Relaxed structures: Mo(110) on TaN-ended TaN(10−11) (tungsten carbide structure)

The metal film is strained to fit the substrate, and the learned potential PET-MAD placed it. DFT then relaxed the substrate's upper half and the film's two nearest planes, with the rest of the film rigid.

The substrate's slab alone (30 N and 30 Ta atoms), relaxed in r2SCAN+rVV10:
60
Lattice="6.1273 5.4745 0 -3.1341 8.2117 0 0 0 27.7048" pbc="T T F"
Ta 1.186 3.588 5.5
Ta 0.141 6.325 5.5
Ta 4.25 6.325 5.5
Ta -0.903 9.062 5.5
Ta 3.205 9.062 5.5
Ta 2.16 11.799 5.5
N -0.813 2.825 5.837
N -1.858 5.562 5.837
N 2.251 5.562 5.837
N -2.902 8.299 5.837
N 1.206 8.299 5.837
N 0.161 11.036 5.837
Ta 0.146 1.623 7.373
Ta -0.899 4.36 7.373
Ta 3.21 4.36 7.373
Ta -1.943 7.097 7.373
Ta 2.165 7.097 7.373
Ta 1.12 9.835 7.373
N 1.166 3.58 7.665
N 0.121 6.318 7.665
N 4.23 6.318 7.665
N -0.923 9.055 7.665
N 3.185 9.055 7.665
N 2.14 11.792 7.665
Ta 2.16 2.392 9.279
Ta 1.115 5.13 9.279
Ta 5.223 5.13 9.279
Ta 0.07 7.867 9.279
Ta 4.179 7.867 9.279
Ta 3.134 10.604 9.279
N 0.106 1.608 9.597
N -0.939 4.346 9.597
N 3.169 4.346 9.597
N -1.984 7.083 9.597
N 2.125 7.083 9.597
N 1.08 9.82 9.597
Ta 0.06 3.16 11.195
Ta -0.984 5.898 11.195
Ta 3.124 5.898 11.195
Ta -2.029 8.635 11.195
Ta 2.079 8.635 11.195
Ta 1.035 11.372 11.195
N 2.121 2.38 11.507
N 1.076 5.117 11.507
N 5.184 5.117 11.507
N 0.031 7.854 11.507
N 4.14 7.854 11.507
N 3.095 10.591 11.507
Ta 2.152 3.961 13.068
Ta 1.107 6.698 13.068
Ta 5.216 6.698 13.068
Ta 0.062 9.435 13.068
Ta 4.171 9.435 13.068
Ta 3.126 12.172 13.068
N -0.085 3.107 13.332
N -1.13 5.844 13.332
N 2.979 5.844 13.332
N -2.174 8.582 13.332
N 1.934 8.582 13.332
N 0.889 11.319 13.332

The strained film alone (40 Mo atoms), relaxed in r2SCAN+rVV10:
40
Lattice="6.1273 5.4745 0 -3.1341 8.2117 0 0 0 27.7048" pbc="T T F"
Mo 1.939 2.013 15.614
Mo -0.227 3.382 15.614
Mo 2.537 4.75 15.614
Mo 0.372 6.119 15.614
Mo 5.302 6.119 15.614
Mo -1.794 7.488 15.614
Mo 3.136 7.487 15.614
Mo 0.97 8.856 15.614
Mo 3.735 10.225 15.614
Mo 1.569 11.593 15.614
Mo 0.56 1.332 17.787
Mo 1.159 4.069 17.787
Mo -1.007 5.438 17.787
Mo 3.923 5.438 17.787
Mo 1.758 6.806 17.787
Mo -0.408 8.175 17.787
Mo 4.522 8.175 17.787
Mo 2.356 9.543 17.787
Mo 0.19 10.912 17.787
Mo 2.955 12.281 17.787
Mo 1.939 2.015 20.056
Mo -0.226 3.384 20.056
Mo 2.538 4.753 20.056
Mo 0.372 6.121 20.056
Mo 5.302 6.121 20.056
Mo -1.793 7.49 20.056
Mo 3.137 7.49 20.056
Mo 0.971 8.859 20.056
Mo 3.735 10.227 20.056
Mo 1.57 11.596 20.056
Mo 0.557 1.331 22.279
Mo 1.156 4.068 22.279
Mo -1.01 5.437 22.279
Mo 3.92 5.437 22.279
Mo 1.755 6.806 22.279
Mo -0.411 8.174 22.279
Mo 4.519 8.174 22.279
Mo 2.353 9.543 22.279
Mo 0.188 10.911 22.279
Mo 2.952 12.28 22.279
